Relaxed structures: I41/amd YPO4(100) on R-3m NaYS2(0001)

2 cells of YPO4(100) on 6 of NaYS2(0001), with [010] along [1-100]; the film is strained by −0.1% and −1.4% in the plane and +0.7% along its normal. The learned potential PET-MAD placed the film on the substrate, for up to three pairs of terminations. DFT then relaxed up to 6 Å on each side of the interface, with the rest of the substrate held and the rest of the film rigid, and the same atoms of each slab alone.

The interface (18 Na, 96 O, 24 P, 36 S and 42 Y atoms), relaxed in r2SCAN+rVV10:
216
Lattice="-5.9381 -3.4283 0 5.9381 -10.285 0 0 0 53.76" pbc="T T F"
Na 1.95 -10.302 6.795
Na -0.03 -6.873 6.795
Na -2.009 -3.445 6.795
S 1.964 -8.008 8.144
S -0.016 -4.58 8.144
S -1.995 -1.152 8.144
S 0.008 -11.421 8.206
S -1.971 -7.993 8.206
S -3.95 -4.564 8.206
Y -0.023 -9.155 9.723
Y 3.977 -9.134 9.657
Y -2.002 -5.727 9.723
Y 1.997 -5.706 9.657
Y -3.981 -2.298 9.723
Y 0.018 -2.277 9.657
S 2 -10.271 11.198
S 3.936 -6.869 11.2
S 0.021 -6.843 11.198
S -1.959 -3.414 11.198
S 1.956 -3.441 11.2
S -0.023 -0.012 11.2
Na 0 -11.428 12.976
Na -1.979 -8 12.976
Na 1.979 -8 12.976
Na -3.959 -4.571 12.976
Na 0 -4.571 12.976
Na -1.979 -1.143 12.976
S 0 -9.142 14.738
S 3.959 -9.142 14.738
S -1.979 -5.714 14.738
S 1.979 -5.714 14.738
S -3.959 -2.286 14.738
S 0 -2.286 14.738
Y 1.979 -10.285 16.253
Y 0 -6.857 16.253
Y 3.959 -6.857 16.253
Y -1.979 -3.428 16.253
Y 1.979 -3.428 16.253
Y 0 0 16.253
S 0 -11.428 17.769
S -1.979 -8 17.769
S 1.979 -8 17.769
S -3.959 -4.571 17.769
S 0 -4.571 17.769
S -1.979 -1.143 17.769
Na 0 -9.142 19.531
Na 3.959 -9.142 19.531
Na -1.979 -5.714 19.531
Na 1.979 -5.714 19.531
Na -3.959 -2.286 19.531
Na 0 -2.286 19.531
S -1.971 -10.256 21.268
S 1.994 -10.285 21.275
S -3.944 -6.823 21.33
S -0.027 -6.833 21.3
S -2.008 -3.452 21.35
S -5.912 -3.435 21.307
Y 2.003 -7.962 22.749
Y -0.025 -11.431 22.77
Y -2.003 -7.982 22.847
Y 0.021 -4.557 22.847
Y -1.953 -1.127 22.803
Y -3.975 -4.586 22.902
S 0.009 -9.151 24.196
S 1.936 -12.499 24.325
S 1.994 -5.7 24.289
S -0.006 -2.288 24.283
S 3.965 -9.117 24.379
S -1.927 -5.738 24.539
Na 1.905 -10.184 25.572
Na 0.274 -7.067 25.767
Na -2.06 -3.285 25.753
O -0.899 -8.548 27.263
O 2.247 -7.321 27.275
O -3.829 -3.465 27.321
O -0.744 -2.2 27.325
O 1.133 -9.749 28.249
O 0.266 -6.157 28.343
O 3.221 -11.291 28.41
O -0.95 -10.885 28.392
O 5.311 -10.147 28.425
P -0.392 -9.439 28.372
P 1.794 -6.444 28.418
O 2.347 -5.001 28.438
Y 1.083 -12.107 28.501
Y 3.29 -8.934 28.488
Y -1.896 -6.936 28.483
O -3.933 -5.766 28.469
O -1.852 -4.591 28.457
P -3.378 -4.324 28.476
Y 0.299 -3.812 28.516
P -1.194 -1.302 28.451
O -0.776 -8.673 29.671
O 2.218 -7.226 29.693
O -3.835 -3.535 29.733
O -0.746 -2.065 29.727
O 0.818 -11.551 30.705
O 3.56 -9.461 30.709
O -2.152 -6.429 30.712
O 0.585 -4.328 30.712
P 0.338 -10.733 31.92
O -1.183 -10.511 31.913
P 4.039 -10.288 31.919
O 0.911 -9.308 31.932
Y -1.14 -8.167 31.915
Y 2.553 -7.717 31.928
O 0.5 -6.575 31.931
P -2.634 -5.597 31.919
O -4.155 -5.377 31.92
O 2.592 -5.37 31.913
P 1.071 -5.149 31.922
O -2.063 -4.17 31.922
Y -4.115 -3.023 31.937
Y -0.42 -2.574 31.933
O -2.473 -1.428 31.93
O -0.378 -0.223 31.92
O 0.801 -11.551 33.135
O 3.575 -9.473 33.134
O -2.167 -6.408 33.135
O 0.606 -4.331 33.134
O -0.881 -8.618 34.171
O 2.288 -7.265 34.172
O -3.85 -3.475 34.171
O -0.681 -2.122 34.172
Y 1.075 -12.011 35.38
O 3.269 -11.362 35.379
O -0.982 -10.864 35.382
O 5.359 -10.162 35.381
O 1.107 -9.661 35.379
P -0.412 -9.438 35.38
Y 3.302 -9.014 35.38
Y -1.894 -6.869 35.38
P 1.819 -6.444 35.38
O 0.3 -6.22 35.379
O -3.951 -5.721 35.382
O 2.39 -5.02 35.381
O -1.862 -4.518 35.379
P -3.381 -4.296 35.38
Y 0.333 -3.871 35.38
P -1.15 -1.302 35.38
O -0.879 -8.616 36.588
O 2.286 -7.266 36.589
O -3.848 -3.474 36.588
O -0.683 -2.123 36.589
O 0.803 -11.55 37.626
O 3.573 -9.475 37.626
O -2.166 -6.407 37.626
O 0.604 -4.333 37.626
P 0.334 -10.729 38.835
O -1.184 -10.505 38.834
P 4.042 -10.295 38.834
O 0.905 -9.305 38.836
Y -1.152 -8.157 38.834
Y 2.56 -7.726 38.835
O 0.503 -6.578 38.836
P -2.635 -5.587 38.835
O -4.153 -5.362 38.834
O 2.592 -5.375 38.834
P 1.073 -5.153 38.834
O -2.064 -4.162 38.836
Y -4.121 -3.014 38.834
Y -0.41 -2.583 38.835
O -2.466 -1.436 38.836
O -0.377 -0.233 38.834
O 0.801 -11.551 40.044
O 3.575 -9.473 40.043
O -2.167 -6.408 40.044
O 0.606 -4.331 40.043
O -0.881 -8.618 41.08
O 2.288 -7.265 41.081
O -3.85 -3.475 41.08
O -0.681 -2.122 41.081
Y 1.066 -11.998 42.297
O 3.27 -11.374 42.289
O -0.987 -10.856 42.291
O 5.361 -10.169 42.29
O 1.105 -9.652 42.291
P -0.415 -9.432 42.292
Y 3.31 -9.027 42.297
Y -1.903 -6.856 42.297
P 1.82 -6.451 42.293
O 0.301 -6.231 42.289
O -3.956 -5.714 42.291
O 2.392 -5.027 42.29
O -1.864 -4.509 42.291
P -3.384 -4.289 42.292
Y 0.341 -3.885 42.297
P -1.149 -1.309 42.293
O -0.892 -8.604 43.498
O 2.296 -7.278 43.5
O -3.861 -3.462 43.498
O -0.673 -2.135 43.5
O 0.766 -11.48 44.526
O 3.608 -9.551 44.525
O -2.203 -6.338 44.526
O 0.639 -4.408 44.525
Y -1.195 -8.088 45.694
Y 2.599 -7.801 45.693
Y -4.164 -2.945 45.694
Y -0.37 -2.658 45.693
P 0.324 -10.721 45.818
O -1.203 -10.45 45.828
P 4.047 -10.31 45.818
O 0.855 -9.263 45.832
O 0.548 -6.626 45.831
P -2.644 -5.578 45.818
O 2.605 -5.437 45.83
O -4.172 -5.308 45.828
P 1.078 -5.168 45.818
O -2.114 -4.12 45.832
O -2.421 -1.483 45.831
O -0.364 -0.295 45.83
O 0.822 -11.587 46.946
O 3.547 -9.443 46.946
O -2.147 -6.445 46.946
O 0.578 -4.301 46.946

The strained slab of I41/amd YPO4(100) alone (96 O, 24 P and 24 Y atoms), relaxed in r2SCAN+rVV10:
144
Lattice="-5.9381 -3.4283 0 5.9381 -10.285 0 0 0 33.6" pbc="T T F"
O -0.904 -8.561 6.963
O 2.314 -7.278 6.963
O -3.873 -3.418 6.963
O -0.655 -2.136 6.963
O 3.253 -11.281 8.074
O -0.932 -10.888 8.074
O 5.311 -10.093 8.073
O 1.126 -9.701 8.073
P -0.402 -9.429 8.09
P 1.813 -6.41 8.09
O 0.284 -6.138 8.073
O -3.901 -5.746 8.073
O 2.342 -4.95 8.073
O -1.843 -4.558 8.073
P -3.372 -4.286 8.09
P -1.156 -1.267 8.09
Y 1.117 -12.06 8.21
Y 3.263 -8.921 8.21
Y -1.852 -6.918 8.21
Y 0.294 -3.778 8.21
O -0.839 -8.669 9.383
O 2.25 -7.169 9.383
O -3.809 -3.527 9.383
O -0.718 -2.026 9.383
O 0.819 -11.541 10.407
O 3.563 -9.437 10.407
O -2.15 -6.399 10.407
O 0.594 -4.295 10.407
O 3.47 -11.692 11.617
P 0.339 -10.713 11.615
O -1.182 -10.492 11.614
O 5.564 -10.486 11.613
P 4.043 -10.265 11.615
O 0.912 -9.286 11.617
Y -1.14 -8.147 11.614
Y 2.554 -7.689 11.614
O 0.501 -6.549 11.617
P -2.63 -5.57 11.615
O -4.151 -5.349 11.614
O 2.595 -5.344 11.613
P 1.074 -5.123 11.615
O -2.057 -4.144 11.617
Y -4.109 -3.004 11.614
Y -0.415 -2.546 11.614
O 0.805 -11.527 12.828
O 3.578 -9.45 12.827
O -2.164 -6.385 12.828
O 0.609 -4.307 12.827
O -0.877 -8.595 13.864
O 2.291 -7.241 13.864
O -3.846 -3.452 13.864
O -0.678 -2.099 13.864
Y 1.079 -11.988 15.073
O 3.273 -11.339 15.072
O -0.978 -10.84 15.074
O 5.362 -10.139 15.074
O 1.111 -9.637 15.072
P -0.408 -9.415 15.073
Y 3.305 -8.99 15.073
Y -1.891 -6.845 15.073
P 1.822 -6.421 15.073
O 0.304 -6.196 15.072
O -3.947 -5.698 15.074
O 2.393 -4.996 15.074
O -1.858 -4.495 15.072
P -3.377 -4.272 15.073
Y 0.336 -3.848 15.073
P -1.147 -1.278 15.073
O -0.875 -8.593 16.281
O 2.289 -7.242 16.282
O -3.844 -3.45 16.281
O -0.679 -2.099 16.282
O 0.807 -11.527 17.319
O 3.576 -9.452 17.319
O -2.162 -6.384 17.319
O 0.607 -4.309 17.319
O 3.475 -11.697 18.529
P 0.337 -10.706 18.528
O -1.181 -10.482 18.527
O 5.564 -10.494 18.527
P 4.045 -10.272 18.527
O 0.909 -9.281 18.529
Y -1.148 -8.133 18.527
Y 2.563 -7.702 18.528
O 0.506 -6.555 18.529
P -2.631 -5.563 18.528
O 2.595 -5.352 18.527
O -4.15 -5.339 18.527
P 1.076 -5.129 18.527
O -2.06 -4.139 18.529
Y -4.117 -2.991 18.527
Y -0.406 -2.56 18.528
O 0.805 -11.527 19.737
O 3.578 -9.45 19.736
O -2.164 -6.385 19.737
O 0.609 -4.307 19.736
O -0.877 -8.595 20.773
O 2.291 -7.241 20.774
O -3.846 -3.452 20.773
O -0.678 -2.099 20.774
Y 1.069 -11.975 21.99
O 3.273 -11.35 21.982
O -0.983 -10.833 21.984
O 5.365 -10.146 21.983
O 1.108 -9.628 21.984
P -0.411 -9.408 21.985
Y 3.313 -9.004 21.99
Y -1.9 -6.832 21.99
P 1.823 -6.428 21.986
O 0.304 -6.207 21.982
O -3.952 -5.69 21.984
O 2.396 -5.003 21.983
O -1.861 -4.486 21.984
P -3.38 -4.266 21.985
Y 0.344 -3.861 21.99
P -1.145 -1.285 21.986
O -0.888 -8.581 23.191
O 2.3 -7.254 23.193
O -3.857 -3.439 23.191
O -0.669 -2.112 23.193
O 0.77 -11.457 24.219
O 3.612 -9.527 24.218
O -2.199 -6.314 24.219
O 0.643 -4.385 24.218
Y -1.191 -8.064 25.387
Y 2.602 -7.777 25.386
Y -4.16 -2.921 25.387
Y -0.367 -2.635 25.386
P 0.328 -10.697 25.511
O -1.2 -10.427 25.521
P 4.05 -10.287 25.511
O 0.858 -9.239 25.525
O 0.552 -6.603 25.524
P -2.641 -5.555 25.511
O 2.609 -5.414 25.523
O -4.169 -5.284 25.521
P 1.081 -5.144 25.511
O -2.111 -4.097 25.525
O -2.417 -1.46 25.524
O -0.36 -0.271 25.523
O 0.825 -11.564 26.639
O 3.55 -9.42 26.638
O -2.144 -6.421 26.639
O 0.581 -4.277 26.638
